Relaxed structures from a DFT study of Al on Si's site at the Si core of the basal 30° Shockley partial in SiC (P63mc)

They can include metastable forms and reference structures, such as a clean host or a free molecule. Learned potentials proposed many of the starting structures, and made any amorphous part.

The defect in the dipole's cell (AlC448Si447, charge -1), relaxed in r2SCAN:
896
Lattice="19.1785 -20.1684 -0.681 18.2296 20.1684 0.7312 0 0 12.3107" pbc="T T T"
Si 11.869 0.265 0.047
Si 20.814 -2.2 0.135
C 15.395 -0.33 0.087
C 17.271 -17.956 0.188
Si 20.834 -17.333 0.193
C 20.888 -15.442 0.247
C 20.895 -5.355 0.243
Si 19.105 -4.729 0.23
C 19.048 -2.835 0.16
C 24.434 -2.806 0.188
Si 15.492 -2.219 0.194
Si 26.219 -2.11 0.203
C 15.554 -15.434 0.282
Si 19.112 -14.809 0.258
C 19.141 -12.914 0.289
C 24.502 -12.927 0.313
Si 15.584 -12.289 0.323
Si 20.925 -12.29 0.29
C 15.593 -10.403 0.324
C 20.932 -10.399 0.302
Si 17.369 -9.772 0.301
Si 22.714 -9.763 0.323
C 17.362 -7.879 0.284
C 22.705 -7.864 0.318
Si 15.583 -7.261 0.298
Si 20.919 -7.244 0.284
C 15.562 -5.375 0.272
Si 13.782 -4.756 0.311
Si 24.474 -4.694 0.279
C 13.742 -2.863 0.276
Si 10.25 -2.318 0.337
C 13.807 -12.902 0.362
C 10.257 -10.388 0.427
C 26.288 -10.405 0.384
Si 12.037 -9.774 0.375
C 12.034 -7.891 0.356
Si 10.253 -7.286 0.417
Si 26.285 -7.21 0.391
C 10.249 -5.413 0.421
C 26.28 -5.303 0.358
Si 28.071 -9.768 0.45
C 28.066 -7.858 0.476
Si 8.479 -4.785 0.495
C 8.487 -2.906 0.535
C 31.674 -5.355 0.597
Si 29.893 -4.704 0.551
C 29.94 -2.821 0.625
Si 4.998 -2.222 0.649
Si 8.667 0.248 0.591
C 3.22 -2.844 0.665
Si 31.746 -2.184 0.697
C 5.074 -0.327 0.748
Si 3.325 0.312 0.776
Si 35.424 0.321 0.833
C 31.882 -0.293 0.862
Si 30.114 0.341 0.905
C 3.426 2.203 0.872
Si 7.05 2.787 0.937
C 8.848 2.114 0.989
C 30.208 2.24 1.027
Si 33.737 2.844 0.955
C 7.09 4.685 0.995
Si 5.303 5.338 0.963
Si 7.112 7.861 1.04
Si 28.472 2.94 1.14
Si 10.698 5.297 1.122
Si 32.016 5.373 1.065
C 10.69 7.211 1.124
C 28.494 4.821 1.176
Si 26.715 5.416 1.239
C 26.71 7.299 1.232
Si 12.473 7.853 1.206
Si 28.489 7.906 1.172
C 12.465 9.752 1.216
Si 24.927 10.399 1.227
C 24.929 12.282 1.223
Si 12.472 12.922 1.248
C 24.991 2.26 1.315
C 12.498 4.683 1.259
C 23.179 4.755 1.323
Si 16.078 5.349 1.328
Si 21.405 5.372 1.343
C 16.053 7.245 1.284
C 21.383 7.266 1.31
Si 17.829 7.875 1.304
Si 23.154 7.897 1.284
C 17.818 9.765 1.292
C 23.149 9.778 1.266
Si 14.249 10.389 1.261
Si 19.597 10.399 1.292
C 14.254 12.289 1.281
C 19.604 12.292 1.299
Si 17.828 12.915 1.308
Si 23.159 12.908 1.269
C 17.853 14.804 1.338
C 23.174 14.792 1.3
Si 16.081 15.439 1.337
Si 21.41 15.431 1.336
Si 25.093 0.358 1.42
C 14.341 2.189 1.423
C 19.705 2.216 1.43
Si 12.525 2.786 1.354
Si 17.919 2.836 1.428
Si 23.226 2.864 1.371
C 17.865 4.726 1.359
C 16.134 17.333 1.397
Si 17.922 17.964 1.415
C 23.339 -0.292 1.523
Si 19.805 0.32 1.538
C 18.007 19.859 1.492
C 18.056 -0.322 1.577
Si 14.453 0.298 1.601
C 19.932 -17.959 1.718
Si 18.165 -17.329 1.736
C 16.392 -2.846 1.733
C 21.726 -2.823 1.695
Si 18.15 -2.21 1.687
Si 23.5 -2.176 1.685
C 12.663 -0.352 1.694
C 18.216 -15.439 1.791
Si 16.445 -14.806 1.821
Si 21.792 -14.815 1.796
C 21.819 -12.916 1.827
Si 18.251 -12.29 1.833
Si 23.606 -12.293 1.85
C 18.26 -10.402 1.839
Si 20.039 -9.768 1.838
C 14.695 -7.88 1.846
C 20.03 -7.873 1.825
Si 18.248 -7.253 1.817
C 18.225 -5.365 1.781
C 23.579 -5.34 1.819
Si 16.442 -4.739 1.793
Si 21.782 -4.717 1.775
C 27.193 -2.735 1.821
Si 12.829 -2.234 1.807
C 16.472 -12.912 1.853
Si 12.926 -12.273 1.912
C 12.93 -10.395 1.905
C 23.61 -10.397 1.869
Si 14.703 -9.771 1.866
Si 25.394 -9.759 1.913
C 25.388 -7.849 1.92
Si 12.914 -7.266 1.883
Si 23.597 -7.231 1.861
C 12.894 -5.379 1.867
Si 11.114 -4.758 1.943
Si 27.186 -4.656 1.905
Si 9.365 -9.775 1.974
C 9.362 -7.897 1.962
Si 7.589 -7.277 2.022
Si 28.963 -7.226 2.035
C 7.598 -5.4 2.045
C 11.067 -2.832 1.95
C 28.971 -5.329 2.054
Si 5.838 -4.75 2.104
Si 7.665 -2.259 2.116
Si 29.02 -2.149 2.14
Si 32.583 -4.723 2.157
C 5.876 -2.856 2.163
C 32.642 -2.83 2.225
Si 2.347 -2.209 2.215
C 7.827 -0.367 2.195
Si 34.435 -2.2 2.264
C 2.421 -0.314 2.292
Si 0.667 0.318 2.314
Si 6.026 0.287 2.276
C 29.164 -0.264 2.425
C 34.539 -0.306 2.363
Si 32.783 0.331 2.391
C 6.126 2.175 2.444
Si 4.344 2.82 2.428
C 32.853 2.222 2.493
C 4.395 4.713 2.486
Si 9.781 2.727 2.619
Si 31.096 2.861 2.554
C 9.791 4.645 2.625
C 31.13 4.754 2.612
Si 8.001 5.309 2.559
C 8.008 7.221 2.584
C 27.592 2.376 2.696
Si 29.375 5.428 2.687
C 29.381 7.305 2.703
Si 9.793 7.85 2.652
C 9.787 9.754 2.679
Si 11.569 10.392 2.745
Si 25.837 2.924 2.818
C 25.822 4.799 2.8
Si 13.396 5.329 2.8
Si 24.053 5.399 2.844
C 13.375 7.23 2.76
C 24.042 7.285 2.821
Si 15.155 7.866 2.811
Si 20.495 7.884 2.846
Si 25.819 7.903 2.776
C 15.144 9.758 2.807
C 20.486 9.771 2.83
C 25.815 9.779 2.758
Si 16.926 10.394 2.829
Si 22.263 10.402 2.81
C 11.569 12.298 2.772
C 16.933 12.29 2.842
C 22.268 12.291 2.811
Si 15.153 12.915 2.83
Si 20.495 12.915 2.839
C 11.607 2.135 2.896
C 22.356 2.23 2.934
C 15.191 4.713 2.868
C 20.527 4.736 2.895
Si 18.747 5.36 2.891
C 18.721 7.255 2.851
C 15.18 14.806 2.861
C 20.517 14.802 2.869
Si 18.749 15.436 2.887
C 18.796 17.33 2.944
C 25.941 -0.285 2.973
Si 22.45 0.334 3.044
C 17.037 2.206 2.977
Si 15.24 2.823 2.951
Si 20.579 2.846 2.955
C 15.402 -0.334 3.132
C 20.698 -0.312 3.097
Si 17.149 0.31 3.09
Si 27.588 0.554 3.052
C 19.049 -2.834 3.241
Si 20.816 -2.199 3.215
C 17.273 -17.956 3.267
Si 20.836 -17.333 3.269
C 20.889 -15.442 3.325
Si 19.113 -14.809 3.335
C 15.563 -5.376 3.346
C 20.895 -5.355 3.322
Si 19.105 -4.729 3.309
C 13.742 -2.867 3.333
C 24.428 -2.802 3.265
Si 15.492 -2.223 3.259
Si 26.207 -2.135 3.274
Si 11.792 0.254 3.295
C 15.555 -15.433 3.361
C 13.808 -12.902 3.441
C 19.142 -12.913 3.367
C 24.5 -12.924 3.391
Si 15.585 -12.289 3.4
Si 20.925 -12.29 3.368
C 15.593 -10.403 3.399
C 20.932 -10.399 3.38
Si 17.369 -9.772 3.378
Si 22.714 -9.763 3.401
C 12.034 -7.891 3.433
C 17.362 -7.879 3.361
C 22.705 -7.863 3.396
Si 15.583 -7.261 3.376
Si 20.918 -7.244 3.362
C 26.279 -5.302 3.438
Si 13.783 -4.758 3.384
Si 24.472 -4.696 3.357
C 10.257 -10.387 3.505
C 26.288 -10.405 3.462
Si 12.037 -9.774 3.451
Si 28.07 -9.768 3.529
Si 10.253 -7.287 3.485
Si 26.284 -7.211 3.47
C 10.248 -5.415 3.492
C 28.066 -7.859 3.555
Si 8.476 -4.791 3.584
Si 29.893 -4.698 3.619
C 8.474 -2.917 3.646
Si 10.229 -2.317 3.597
C 31.673 -5.352 3.673
C 3.221 -2.844 3.736
C 29.94 -2.803 3.679
Si 5 -2.221 3.718
Si 31.754 -2.191 3.764
C 5.084 -0.327 3.791
Si 3.33 0.312 3.833
Si 8.594 0.262 3.841
C 31.885 -0.297 3.909
Si 35.425 0.321 3.915
C 3.429 2.202 3.946
Si 30.142 0.344 3.974
Si 7.036 2.803 4.022
Si 33.74 2.845 4.035
Si 5.3 5.343 4.042
C 8.812 2.138 4.085
C 30.205 2.243 4.096
C 7.082 4.695 4.075
Si 32.018 5.374 4.144
Si 7.111 7.86 4.118
C 10.218 -0.507 4.159
Si 28.48 2.971 4.212
C 28.493 4.83 4.239
Si 10.7 5.297 4.196
C 10.691 7.211 4.2
C 12.503 4.688 4.33
Si 26.712 5.418 4.318
C 26.71 7.299 4.31
Si 12.473 7.852 4.283
Si 28.489 7.906 4.251
C 12.465 9.752 4.294
C 23.15 9.777 4.344
Si 14.249 10.39 4.339
Si 24.927 10.399 4.305
C 24.929 12.282 4.299
Si 12.472 12.924 4.325
Si 23.159 12.909 4.345
C 24.997 2.253 4.395
Si 12.538 2.796 4.426
C 17.864 4.725 4.437
C 23.182 4.753 4.401
Si 16.077 5.348 4.406
Si 21.406 5.371 4.421
C 16.052 7.244 4.362
C 21.384 7.265 4.387
Si 17.828 7.875 4.382
Si 23.156 7.895 4.362
C 17.818 9.765 4.37
Si 19.597 10.398 4.37
C 14.253 12.29 4.359
C 19.604 12.292 4.377
Si 17.828 12.915 4.386
C 17.853 14.804 4.417
C 23.174 14.793 4.373
Si 16.081 15.438 4.415
Si 21.41 15.431 4.411
Si 25.075 0.352 4.519
C 14.357 2.191 4.495
C 19.701 2.215 4.509
Si 17.916 2.834 4.507
Si 23.225 2.863 4.451
C 16.135 17.333 4.477
Si 17.923 17.964 4.494
C 23.341 -0.297 4.608
Si 19.797 0.319 4.617
C 18.008 19.859 4.575
C 18.039 -0.32 4.657
Si 14.537 0.297 4.663
C 19.936 -17.96 4.796
Si 18.168 -17.33 4.814
C 16.382 -2.843 4.812
C 21.729 -2.823 4.775
Si 18.143 -2.209 4.765
Si 23.502 -2.18 4.769
C 12.847 -0.367 4.751
C 18.218 -15.439 4.869
Si 16.447 -14.805 4.899
Si 21.789 -14.811 4.874
C 16.472 -12.911 4.931
C 21.818 -12.914 4.905
Si 18.252 -12.29 4.911
Si 23.606 -12.294 4.928
C 18.26 -10.401 4.917
C 23.61 -10.397 4.947
Si 14.707 -9.777 4.944
Si 20.038 -9.768 4.916
C 14.706 -7.893 4.924
C 20.029 -7.872 4.903
Si 18.246 -7.252 4.894
Si 23.598 -7.229 4.939
C 12.928 -5.418 4.944
C 18.222 -5.364 4.859
C 23.581 -5.336 4.899
Si 16.437 -4.737 4.871
Si 21.783 -4.717 4.854
C 27.206 -2.722 4.896
Si 12.874 -2.261 4.881
Si 12.925 -12.275 4.99
C 12.929 -10.395 4.983
Si 25.394 -9.759 4.991
C 9.365 -7.889 5.04
C 25.387 -7.849 4.998
Si 12.93 -7.287 4.961
Si 11.154 -4.838 5.018
Si 27.19 -4.652 4.982
C 11.167 -3.008 5.02
Si 9.366 -9.77 5.053
Si 7.588 -7.278 5.101
Si 28.965 -7.223 5.111
C 7.59 -5.405 5.125
C 28.975 -5.32 5.128
Si 5.829 -4.756 5.183
Si 32.58 -4.721 5.236
C 5.844 -2.869 5.242
Si 7.602 -2.251 5.198
Si 29.054 -2.158 5.218
C 32.634 -2.826 5.302
Si 2.355 -2.209 5.292
Si 34.431 -2.2 5.341
C 7.615 -0.358 5.295
C 2.442 -0.313 5.368
C 34.525 -0.306 5.439
Si 0.678 0.318 5.391
Si 5.929 0.303 5.368
Si 27.639 0.55 5.418
C 29.281 -0.294 5.518
Si 32.765 0.329 5.473
C 6.101 2.188 5.524
Si 4.333 2.832 5.509
C 32.848 2.221 5.568
Si 31.092 2.86 5.639
C 4.388 4.72 5.564
Si 8.003 5.31 5.636
Si 9.8 2.74 5.687
C 9.797 4.652 5.702
C 31.128 4.752 5.688
C 8.008 7.221 5.662
Si 9.793 7.849 5.73
C 27.622 2.37 5.775
Si 29.372 5.42 5.77
C 13.374 7.228 5.839
C 29.379 7.299 5.779
C 9.788 9.753 5.757
C 25.816 9.78 5.836
Si 11.569 10.393 5.823
C 11.569 12.299 5.849
C 10.244 -0.515 5.899
Si 25.854 2.915 5.904
C 15.189 4.712 5.949
C 25.829 4.791 5.876
Si 13.394 5.325 5.881
Si 24.057 5.395 5.924
C 18.721 7.255 5.928
C 24.044 7.283 5.899
Si 15.154 7.865 5.889
Si 20.495 7.884 5.924
Si 25.82 7.903 5.855
C 15.144 9.758 5.884
C 20.486 9.771 5.907
Si 16.926 10.394 5.906
Si 22.263 10.402 5.887
C 16.932 12.29 5.919
C 22.269 12.292 5.888
Si 15.152 12.916 5.908
Si 20.496 12.915 5.916
C 15.179 14.807 5.939
C 20.519 14.802 5.947
C 11.638 2.154 5.956
C 22.355 2.23 6.009
Si 15.236 2.822 6.032
Si 20.579 2.846 6.031
C 20.527 4.736 5.972
Si 18.747 5.36 5.968
Si 18.75 15.436 5.965
C 18.801 17.331 6.022
C 26.058 -0.246 6.069
Si 22.449 0.335 6.127
C 17.035 2.206 6.059
C 15.394 -0.33 6.243
C 20.699 -0.311 6.17
Si 11.869 0.265 6.202
Si 17.146 0.311 6.188
C 17.272 -17.956 6.343
Si 20.835 -17.333 6.349
C 19.049 -2.834 6.316
C 24.448 -2.787 6.341
Si 15.492 -2.219 6.349
Si 20.816 -2.198 6.292
C 15.555 -15.433 6.437
C 20.888 -15.442 6.403
Si 19.113 -14.809 6.414
C 19.142 -12.913 6.445
Si 20.925 -12.29 6.446
C 17.362 -7.879 6.44
Si 20.918 -7.244 6.44
C 15.562 -5.375 6.427
C 20.895 -5.354 6.4
Si 19.105 -4.728 6.386
Si 24.48 -4.687 6.435
C 13.742 -2.863 6.431
Si 26.24 -2.114 6.363
C 13.808 -12.903 6.518
C 24.502 -12.927 6.469
Si 15.585 -12.289 6.479
C 15.593 -10.403 6.479
C 20.932 -10.399 6.458
C 26.288 -10.404 6.539
Si 12.037 -9.775 6.53
Si 17.369 -9.772 6.457
Si 22.714 -9.763 6.479
C 12.033 -7.891 6.511
C 22.705 -7.863 6.473
Si 15.583 -7.261 6.454
Si 26.285 -7.21 6.547
C 26.282 -5.301 6.513
Si 13.782 -4.756 6.467
Si 10.25 -2.318 6.492
C 10.257 -10.388 6.582
Si 28.071 -9.768 6.605
C 28.067 -7.857 6.631
Si 10.253 -7.286 6.572
C 10.249 -5.413 6.577
Si 8.479 -4.785 6.651
Si 29.893 -4.699 6.702
C 8.487 -2.906 6.69
Si 8.667 0.248 6.747
C 31.673 -5.352 6.751
C 3.22 -2.845 6.82
C 29.939 -2.807 6.766
Si 4.998 -2.222 6.805
Si 31.749 -2.186 6.849
C 5.074 -0.327 6.903
Si 3.325 0.312 6.931
C 31.871 -0.293 7
Si 35.425 0.321 6.988
C 3.426 2.202 7.028
Si 30.109 0.349 7.07
C 8.848 2.114 7.144
Si 7.05 2.787 7.093
Si 33.738 2.845 7.112
Si 5.303 5.338 7.119
C 30.207 2.241 7.179
C 7.09 4.685 7.151
Si 32.017 5.373 7.223
Si 7.112 7.861 7.195
Si 28.473 2.931 7.3
C 28.491 4.809 7.317
Si 10.698 5.297 7.277
C 10.69 7.211 7.279
Si 28.488 7.905 7.327
C 12.498 4.683 7.414
Si 26.715 5.412 7.398
C 16.053 7.245 7.439
C 26.71 7.296 7.387
Si 12.473 7.853 7.361
Si 23.155 7.895 7.44
C 12.465 9.752 7.371
C 17.818 9.765 7.448
C 23.149 9.777 7.42
Si 14.249 10.39 7.417
Si 19.597 10.398 7.447
Si 24.927 10.399 7.383
C 14.254 12.29 7.437
C 24.929 12.281 7.378
Si 12.472 12.924 7.403
Si 23.159 12.908 7.425
C 24.997 2.26 7.468
Si 12.525 2.786 7.51
Si 23.227 2.863 7.527
C 17.865 4.726 7.515
C 23.182 4.754 7.478
Si 16.078 5.349 7.484
Si 21.407 5.371 7.498
C 21.384 7.265 7.465
Si 17.829 7.875 7.46
C 19.604 12.292 7.454
Si 17.828 12.915 7.463
C 17.853 14.804 7.493
C 23.174 14.792 7.455
Si 16.081 15.439 7.493
Si 21.41 15.431 7.492
Si 25.124 0.367 7.586
C 14.34 2.189 7.579
C 19.705 2.216 7.586
Si 17.919 2.836 7.584
C 16.135 17.333 7.552
Si 17.923 17.964 7.57
C 18.008 19.859 7.646
C 18.057 -0.321 7.733
C 23.363 -0.287 7.668
Si 19.806 0.32 7.694
C 21.733 -2.819 7.849
Si 18.15 -2.21 7.843
Si 23.51 -2.17 7.844
C 12.662 -0.352 7.85
Si 14.452 0.298 7.756
C 19.932 -17.959 7.874
Si 18.165 -17.33 7.892
C 18.216 -15.439 7.947
C 18.225 -5.365 7.936
Si 16.442 -4.739 7.948
Si 21.785 -4.714 7.93
C 16.393 -2.846 7.888
Si 16.445 -14.807 7.977
Si 21.792 -14.815 7.951
C 16.472 -12.913 8.009
C 21.819 -12.916 7.983
Si 18.251 -12.29 7.989
Si 23.606 -12.293 8.005
C 18.26 -10.402 7.994
C 23.61 -10.397 8.024
Si 14.702 -9.772 8.021
Si 20.039 -9.768 7.993
C 14.695 -7.88 8.002
C 20.03 -7.872 7.98
Si 12.914 -7.267 8.038
Si 18.248 -7.253 7.972
Si 23.598 -7.228 8.015
C 12.894 -5.379 8.022
C 23.582 -5.335 7.972
C 27.2 -2.732 7.977
Si 12.828 -2.234 7.963
Si 12.924 -12.276 8.067
C 12.929 -10.396 8.061
Si 9.365 -9.775 8.13
Si 25.394 -9.759 8.069
C 9.362 -7.898 8.117
C 25.388 -7.848 8.075
Si 11.114 -4.758 8.099
Si 27.189 -4.654 8.061
C 11.067 -2.832 8.106
Si 7.589 -7.277 8.177
Si 28.964 -7.224 8.189
C 7.598 -5.4 8.2
C 28.973 -5.325 8.206
Si 5.838 -4.75 8.26
Si 32.582 -4.722 8.313
C 5.876 -2.856 8.318
Si 7.665 -2.259 8.272
Si 29.028 -2.144 8.297
C 32.639 -2.828 8.378
Si 2.347 -2.209 8.37
Si 34.434 -2.199 8.418
C 7.827 -0.367 8.35
C 2.421 -0.314 8.448
Si 6.026 0.287 8.432
C 34.536 -0.305 8.512
Si 0.666 0.318 8.47
Si 32.777 0.33 8.543
C 29.185 -0.271 8.563
C 6.126 2.174 8.599
C 32.85 2.222 8.645
Si 4.344 2.82 8.584
C 4.395 4.713 8.642
Si 31.09 2.858 8.718
Si 8.001 5.309 8.714
C 8.008 7.221 8.739
C 27.591 2.387 8.835
Si 9.781 2.727 8.775
C 9.791 4.645 8.78
C 31.128 4.752 8.766
Si 29.37 5.419 8.842
Si 9.793 7.85 8.808
C 9.787 9.754 8.835
C 13.376 7.23 8.916
C 29.379 7.3 8.853
Si 25.819 7.901 8.932
C 25.815 9.778 8.913
Si 11.57 10.393 8.901
C 11.57 12.298 8.927
Si 25.842 2.925 8.978
C 15.191 4.713 9.023
C 20.528 4.736 9.05
C 25.822 4.8 8.956
Si 13.396 5.329 8.955
Si 18.748 5.36 9.046
Si 24.054 5.398 9.002
C 18.721 7.255 9.006
C 24.041 7.285 8.977
Si 15.155 7.866 8.966
Si 20.495 7.883 9.002
C 15.144 9.758 8.962
C 20.486 9.77 8.985
Si 16.926 10.394 8.984
Si 22.263 10.402 8.964
C 16.932 12.29 8.997
C 22.268 12.291 8.966
Si 15.153 12.915 8.985
Si 20.495 12.915 8.994
C 15.18 14.806 9.016
C 20.517 14.802 9.025
Si 18.748 15.436 9.042
C 25.958 -0.284 9.13
C 11.607 2.135 9.052
C 17.037 2.206 9.132
C 22.36 2.23 9.088
Si 15.24 2.824 9.106
Si 20.582 2.846 9.11
C 18.795 17.33 9.1
C 20.705 -0.311 9.246
Si 17.149 0.31 9.245
Si 22.461 0.334 9.198
Si 27.62 0.563 9.217
C 15.402 -0.334 9.288
C 17.271 -17.957 9.422
Si 20.836 -17.333 9.424
C 19.051 -2.833 9.395
C 24.433 -2.799 9.42
Si 15.492 -2.223 9.414
Si 20.819 -2.198 9.369
Si 26.216 -2.129 9.436
C 15.553 -15.434 9.516
C 20.889 -15.442 9.48
Si 19.113 -14.81 9.49
C 19.142 -12.914 9.522
C 24.5 -12.924 9.546
Si 20.925 -12.29 9.523
C 20.932 -10.399 9.535
Si 17.369 -9.773 9.534
C 17.362 -7.879 9.516
C 22.705 -7.863 9.55
Si 15.583 -7.261 9.531
Si 20.919 -7.244 9.517
C 15.563 -5.376 9.502
C 20.896 -5.354 9.476
Si 13.783 -4.758 9.539
Si 19.106 -4.728 9.464
Si 24.475 -4.693 9.513
C 13.742 -2.867 9.488
Si 11.792 0.254 9.451
C 13.806 -12.903 9.596
Si 15.584 -12.289 9.555
C 15.593 -10.403 9.554
C 26.288 -10.405 9.617
Si 12.037 -9.775 9.606
Si 22.714 -9.763 9.556
C 12.034 -7.892 9.588
Si 10.253 -7.287 9.64
Si 26.285 -7.209 9.626
C 10.248 -5.415 9.647
C 26.281 -5.301 9.593
C 10.257 -10.389 9.66
Si 28.071 -9.767 9.684
C 28.066 -7.857 9.71
Si 8.476 -4.791 9.739
C 31.674 -5.353 9.828
Si 29.895 -4.698 9.775
C 8.474 -2.917 9.801
C 29.943 -2.81 9.831
Si 10.229 -2.317 9.753
C 3.221 -2.844 9.891
Si 4.999 -2.222 9.874
Si 31.751 -2.183 9.92
C 5.084 -0.327 9.946
Si 3.329 0.312 9.988
Si 8.594 0.262 9.996
C 31.89 -0.293 10.055
Si 30.125 0.333 10.139
Si 35.421 0.321 10.069
C 3.429 2.202 10.102
C 8.812 2.138 10.24
Si 7.036 2.803 10.178
Si 33.736 2.844 10.191
C 7.082 4.695 10.23
Si 5.3 5.343 10.197
C 10.218 -0.507 10.315
C 30.199 2.239 10.253
Si 32.014 5.372 10.3
Si 7.111 7.861 10.273
Si 28.462 2.951 10.382
C 28.493 4.829 10.39
Si 10.7 5.297 10.352
C 10.691 7.211 10.355
Si 12.473 7.852 10.438
Si 28.488 7.903 10.405
C 12.465 9.752 10.449
C 12.503 4.688 10.485
Si 26.713 5.417 10.476
C 16.052 7.244 10.517
C 21.383 7.265 10.543
C 26.709 7.3 10.465
Si 17.828 7.875 10.538
Si 23.154 7.897 10.518
C 17.818 9.765 10.525
C 23.149 9.778 10.498
Si 14.249 10.39 10.494
Si 19.597 10.399 10.525
Si 24.927 10.399 10.46
C 14.254 12.289 10.514
C 19.603 12.292 10.532
C 24.929 12.282 10.455
Si 12.472 12.924 10.481
Si 17.827 12.915 10.541
Si 23.159 12.909 10.5
C 23.174 14.793 10.528
C 25.002 2.252 10.552
Si 12.538 2.796 10.581
Si 23.233 2.861 10.608
C 17.864 4.725 10.592
C 23.181 4.754 10.556
Si 16.077 5.348 10.561
Si 21.407 5.371 10.576
C 17.853 14.805 10.572
Si 16.08 15.439 10.571
Si 21.41 15.431 10.567
C 16.133 17.334 10.632
Si 17.921 17.964 10.65
Si 25.093 0.344 10.692
C 14.357 2.191 10.651
C 19.703 2.215 10.663
Si 17.917 2.834 10.661
C 18.005 19.859 10.729
C 18.041 -0.32 10.81
C 23.342 -0.296 10.758
Si 14.537 0.297 10.819
Si 19.8 0.319 10.77
C 21.729 -2.824 10.928
Si 18.144 -2.209 10.92
Si 23.503 -2.179 10.926
C 12.847 -0.367 10.906
C 19.935 -17.96 10.951
Si 18.167 -17.33 10.969
C 18.217 -15.44 11.024
Si 21.789 -14.811 11.03
Si 18.247 -7.252 11.049
C 18.222 -5.364 11.014
Si 16.437 -4.737 11.026
Si 21.783 -4.717 11.009
C 16.382 -2.842 10.966
Si 12.874 -2.261 11.037
Si 16.445 -14.806 11.054
C 16.471 -12.911 11.086
C 21.818 -12.914 11.061
Si 12.923 -12.276 11.145
Si 18.251 -12.29 11.066
Si 23.606 -12.294 11.084
C 12.929 -10.395 11.138
C 18.26 -10.402 11.072
C 23.61 -10.397 11.102
Si 14.707 -9.778 11.099
Si 20.038 -9.768 11.071
Si 25.394 -9.759 11.146
C 14.706 -7.893 11.079
C 20.029 -7.872 11.057
Si 12.931 -7.287 11.116
Si 23.597 -7.231 11.093
C 12.928 -5.418 11.1
C 23.58 -5.34 11.051
Si 27.19 -4.646 11.139
C 27.207 -2.72 11.055
Si 9.366 -9.771 11.207
C 9.365 -7.89 11.195
C 25.387 -7.85 11.153
Si 11.154 -4.838 11.173
C 11.167 -3.008 11.175
Si 7.588 -7.278 11.256
Si 28.965 -7.222 11.266
C 7.59 -5.405 11.28
C 28.975 -5.321 11.284
Si 5.829 -4.756 11.338
Si 32.579 -4.72 11.392
C 5.844 -2.869 11.397
Si 7.602 -2.251 11.354
Si 2.354 -2.209 11.447
Si 29.071 -2.154 11.381
C 32.632 -2.825 11.459
Si 34.428 -2.199 11.497
C 7.615 -0.358 11.45
C 2.44 -0.313 11.523
Si 0.676 0.317 11.546
Si 5.929 0.303 11.523
C 34.524 -0.305 11.595
Si 32.759 0.327 11.627
C 29.372 -0.349 11.678
Al 27.655 0.529 11.654
C 6.101 2.188 11.679
C 32.845 2.22 11.724
Si 4.333 2.832 11.664
C 4.388 4.72 11.72
Si 9.8 2.74 11.842
Si 31.085 2.856 11.791
C 31.125 4.751 11.844
Si 8.003 5.31 11.791
C 8.008 7.221 11.817
C 27.615 2.442 11.949
C 9.797 4.652 11.857
Si 29.367 5.416 11.924
C 29.378 7.298 11.935
Si 9.793 7.849 11.885
C 9.787 9.753 11.912
C 25.818 4.805 12.033
Si 13.394 5.325 12.036
C 13.374 7.228 11.994
Si 15.154 7.865 12.044
Si 25.819 7.903 12.01
C 15.144 9.757 12.039
C 25.816 9.781 11.991
Si 11.569 10.393 11.978
Si 22.263 10.403 12.042
C 11.57 12.298 12.005
C 22.269 12.293 12.043
C 10.244 -0.515 12.055
C 11.638 2.154 12.111
Si 25.863 2.923 12.061
C 15.19 4.712 12.104
C 20.527 4.736 12.127
Si 18.747 5.36 12.123
Si 24.054 5.401 12.079
C 18.721 7.255 12.083
C 24.04 7.288 12.054
Si 20.495 7.884 12.079
C 20.486 9.771 12.062
Si 16.926 10.394 12.062
C 16.932 12.29 12.075
Si 15.152 12.916 12.063
Si 20.496 12.915 12.072
C 15.178 14.807 12.094
C 20.519 14.803 12.102
Si 18.75 15.437 12.12
C 17.035 2.206 12.214
C 22.355 2.229 12.164
Si 15.237 2.822 12.187
Si 20.58 2.846 12.186
C 18.8 17.331 12.177
C 20.696 -0.312 12.324
C 25.976 -0.281 12.252
Si 17.147 0.311 12.343
Si 22.447 0.332 12.279
